Relaxed surfaces of MoW6 (R-3m)

Miller indices refer to the conventional cell with roughly a = 4.5 Å, c = 19.1 Å. A slab's termination, or an adsorbate's site, needn't be the most stable one. Unless it was free, the lattice is the bulk crystal's, which may come from another functional.

A (11-20) slab (5 Mo and 30 W atoms), relaxed in r2SCAN+D4:
35
Lattice="6.8899 0 0 -2.9015 7.1801 0 0 0 23.6822" pbc="T T F"
Mo 0 0 7.43
W 2.546 1.027 7.45
W 1.442 6.153 7.45
W 5.079 2.057 7.458
W 0.728 3.085 7.451
W 3.261 4.095 7.451
W -1.09 5.123 7.458
W 4.716 0.512 9.603
W 0.363 1.54 9.597
W 2.901 2.566 9.603
Mo -1.451 3.59 9.603
W 1.087 4.614 9.603
W 3.626 5.641 9.597
W -0.727 6.668 9.603
Mo 0 0 11.841
W 2.537 1.025 11.841
W 5.078 2.049 11.841
W 0.724 3.075 11.841
W 3.264 4.105 11.841
W -1.089 5.131 11.841
W 1.451 6.155 11.841
W 4.716 0.512 14.079
W 0.363 1.54 14.086
W 2.901 2.566 14.079
Mo -1.451 3.59 14.079
W 1.087 4.614 14.079
W 3.626 5.641 14.086
W -0.727 6.668 14.079
W 2.546 1.027 16.232
W 5.079 2.057 16.225
W 0.728 3.085 16.231
W 3.261 4.095 16.231
W -1.09 5.123 16.225
W 1.442 6.153 16.232
Mo 0 0 16.252

A (10-17) slab (5 Mo and 30 W atoms), relaxed in r2SCAN+D4:
35
Lattice="4.4711 0 0 -2.2355 11.065 0 0 0 23.6844" pbc="T T F"
W 0 0.001 7.449
W 2.236 1.569 7.447
Mo 2.235 4.741 7.432
W 0 3.146 7.456
W 0 6.337 7.466
W 2.236 7.915 7.452
W 0 9.484 7.452
W 2.236 -0.001 9.603
W 0 1.581 9.603
W 2.236 3.163 9.599
W 0 4.744 9.604
W 2.236 6.324 9.599
Mo 0 7.904 9.606
W 2.236 9.481 9.604
Mo 0 0 11.842
W 2.236 1.581 11.84
W 0 3.163 11.841
W 2.236 4.742 11.839
W 0 6.323 11.845
W 2.235 7.902 11.843
W 0 9.484 11.844
W 2.236 0.001 14.081
W 0 1.584 14.08
Mo 2.236 3.161 14.079
W 0 4.741 14.085
W 2.236 6.321 14.081
W 0 7.902 14.086
W 2.235 9.484 14.081
W 0 -0.001 16.235
W 2.236 1.581 16.233
W 0 3.15 16.232
W 2.235 4.728 16.218
W 2.235 7.919 16.228
W 0 9.496 16.237
Mo 0 6.324 16.252

A (0001) slab (2 Mo and 12 W atoms), relaxed in r2SCAN+D4 with the first 6 atoms held:
14
Lattice="4.4711 0 0 -2.2355 3.8721 0 0 0 26.6034" pbc="T T F"
W 0 2.581 11.019
W 2.236 1.291 11.931
W 0 0 12.845
Mo 0 2.581 13.758
W 2.236 1.291 14.671
W 0 0 15.585
Mo 0 0 7.612
W 0 2.581 8.375
W 2.236 1.291 9.137
W 0 0 10.116
W 0 2.581 16.466
W 2.236 1.291 17.521
W 0 0 18.231
W 0 2.581 18.958

A (10-14) slab (8 Mo and 48 W atoms), relaxed in r2SCAN+D4:
56
Lattice="4.4711 0 0 0 16.4269 0 0 0 26.786" pbc="T T F"
Mo 0 0.147 7.557
W 2.236 1.571 7.957
W 2.236 9.844 8.018
W 0 3.081 8.36
W 0 11.296 8.368
W 2.236 4.562 8.756
W 2.236 12.831 8.754
W 0 14.325 9.104
W 0 6.09 9.163
W 2.236 7.596 9.529
W 2.236 15.813 9.466
W 0 9.08 9.887
W 0 0.923 9.95
Mo 2.236 2.436 10.394
Mo 2.236 10.637 10.37
W 0 3.961 10.83
W 0 12.15 10.806
W 2.236 13.679 11.224
W 2.236 5.466 11.25
W 0 6.992 11.657
W 0 15.197 11.652
W 2.236 0.297 12.088
W 2.236 8.506 12.085
W 0 1.814 12.548
W 0 10.029 12.525
W 2.236 3.339 12.986
W 2.236 11.555 12.973
Mo 0 4.874 13.395
Mo 0 13.075 13.391
W 2.236 6.394 13.813
W 2.236 14.61 13.8
W 0 16.135 14.238
W 0 7.92 14.261
W 2.236 1.226 14.698
W 2.236 9.443 14.701
W 0 2.752 15.134
W 0 10.957 15.129
W 2.236 12.483 15.536
W 2.236 4.27 15.562
W 0 5.799 15.98
W 0 13.988 15.956
Mo 2.236 7.312 16.417
Mo 2.236 15.513 16.392
W 0 0.6 16.836
W 0 8.869 16.899
W 2.236 2.136 17.32
W 2.236 10.353 17.257
W 0 11.859 17.623
W 0 3.624 17.682
W 2.236 5.118 18.032
W 2.236 13.387 18.03
W 0 6.653 18.418
W 0 14.868 18.426
W 2.236 8.105 18.768
W 2.236 16.378 18.829
Mo 0 1.375 19.229

A (0 1 -1 14) slab (8 Mo and 48 W atoms), relaxed in r2SCAN+D4:
56
Lattice="4.4711 0 0 0 19.1656 0 0 0 23.7773" pbc="T T F"
Mo 0 1.89 7.533
W 0 7.383 7.543
W 0 10.117 7.547
W 0 15.585 7.537
W 0 4.657 7.557
W 0 12.866 7.56
W 0 18.315 7.564
W 2.236 0.93 8.642
W 2.236 6.407 8.643
W 2.236 9.141 8.641
W 2.236 11.882 8.644
W 2.236 14.624 8.643
Mo 2.236 17.362 8.642
W 2.236 3.67 8.653
W 0 2.702 9.941
Mo 0 13.654 9.948
W 0 16.388 9.945
W 0 5.446 9.955
W 0 8.184 9.953
W 0 10.92 9.95
W 0 19.134 9.952
W 2.236 1.814 11.215
W 2.236 4.549 11.217
W 2.236 7.291 11.22
Mo 2.236 10.029 11.218
W 2.236 12.766 11.22
W 2.236 15.504 11.22
W 2.236 18.241 11.219
W 0 0.922 12.558
W 0 3.66 12.558
Mo 0 6.396 12.56
W 0 9.135 12.557
W 0 11.876 12.56
W 0 14.611 12.562
W 0 17.351 12.559
W 2.236 0.038 13.833
Mo 2.236 2.771 13.829
W 2.236 5.506 13.827
W 2.236 8.242 13.824
W 2.236 10.98 13.822
W 2.236 13.724 13.836
W 2.236 16.457 13.825
W 0 1.801 15.134
W 0 4.544 15.134
W 0 7.284 15.136
W 0 10.019 15.134
W 0 12.755 15.124
W 0 15.495 15.135
Mo 0 18.229 15.135
W 2.236 0.84 16.24
W 2.236 3.56 16.217
W 2.236 6.309 16.23
W 2.236 9.043 16.234
W 2.236 11.769 16.22
Mo 2.236 14.535 16.244
W 2.236 17.276 16.214

A (10-10) slab (8 Mo and 48 W atoms), relaxed in r2SCAN+D4:
56
Lattice="4.4711 0 0 0 19.164 0 0 0 23.7748" pbc="T T F"
W 0 2.662 7.546
W 0 8.141 7.545
W 0 10.869 7.54
Mo 0 19.101 7.532
W 0 5.393 7.556
W 0 13.598 7.557
W 0 16.335 7.557
W 2.236 0.899 8.642
W 2.236 3.629 8.64
Mo 2.236 6.364 8.641
W 2.236 9.104 8.643
W 2.236 11.841 8.639
W 2.236 14.582 8.645
W 2.236 17.316 8.653
W 0 1.854 9.949
W 0 7.334 9.947
W 0 10.071 9.948
Mo 0 12.808 9.946
W 0 18.287 9.94
W 0 4.594 9.952
W 0 15.545 9.953
Mo 2.236 0.009 11.214
W 2.236 2.748 11.217
W 2.236 5.485 11.217
W 2.236 8.22 11.221
W 2.236 10.963 11.217
W 2.236 13.7 11.212
W 2.236 16.439 11.219
W 0 0.903 12.558
W 0 3.64 12.558
Mo 0 6.379 12.561
W 0 9.113 12.556
W 0 11.852 12.563
W 0 14.589 12.558
W 0 17.332 12.554
W 2.236 1.794 13.823
W 2.236 4.534 13.826
W 2.236 7.265 13.835
W 2.236 10.007 13.822
Mo 2.236 12.744 13.829
W 2.236 15.481 13.827
W 2.236 18.218 13.828
Mo 0 0.024 15.134
W 0 2.759 15.135
W 0 5.489 15.133
W 0 8.236 15.122
W 0 10.97 15.129
W 0 13.711 15.136
W 0 16.448 15.132
W 2.236 0.995 16.219
W 2.236 3.726 16.228
Mo 2.236 6.451 16.243
W 2.236 9.217 16.218
W 2.236 11.954 16.218
W 2.236 14.683 16.235
W 2.236 17.411 16.23

A (21-37) slab (8 Mo and 48 W atoms), relaxed in r2SCAN+D4:
56
Lattice="9.3515 0 0 -1.8697 9.1627 0 0 0 23.7762" pbc="T T F"
W 5.319 2.11 7.547
Mo 1.053 3.427 7.529
W 6.931 7.339 7.54
W 2.644 8.661 7.544
W 0.235 0.778 7.566
W 6.123 4.729 7.552
W 1.855 6.045 7.556
W 2.668 1.068 8.648
W 7.738 2.38 8.647
W 3.465 3.688 8.644
W -0.799 4.997 8.641
Mo 4.27 6.303 8.639
W -0.006 7.616 8.641
W 5.068 8.922 8.638
Mo 0.01 0.033 9.949
W 0.812 2.65 9.941
W 5.082 1.341 9.954
W 5.888 3.957 9.954
W 1.615 5.264 9.954
W 6.692 6.577 9.95
W 2.413 7.884 9.952
W 2.406 0.23 11.213
W 7.485 1.534 11.215
Mo 3.207 2.843 11.216
W 8.288 4.153 11.214
W 4.01 5.462 11.215
W -0.263 6.77 11.22
W 4.812 8.081 11.214
W 4.808 0.427 12.562
W 0.531 1.738 12.556
W 5.609 3.046 12.561
W 1.331 4.355 12.562
Mo 6.413 5.665 12.561
W 2.135 6.975 12.562
W 7.213 8.278 12.563
W 7.207 0.624 13.824
W 2.928 1.931 13.826
W 8.005 3.244 13.822
W 3.731 4.551 13.822
W -0.544 5.859 13.835
W 4.537 7.167 13.822
Mo 0.258 8.475 13.827
W 0.274 0.892 15.135
Mo 5.35 2.205 15.137
W 1.067 3.511 15.135
W 6.155 4.82 15.133
W 1.882 6.128 15.129
W 6.951 7.44 15.129
W 2.682 8.749 15.138
W 2.689 1.169 16.236
W 7.764 2.463 16.221
W 3.497 3.779 16.224
Mo -0.785 5.081 16.247
W 4.301 6.399 16.229
W 0.033 7.731 16.21
W 5.106 9.01 16.232
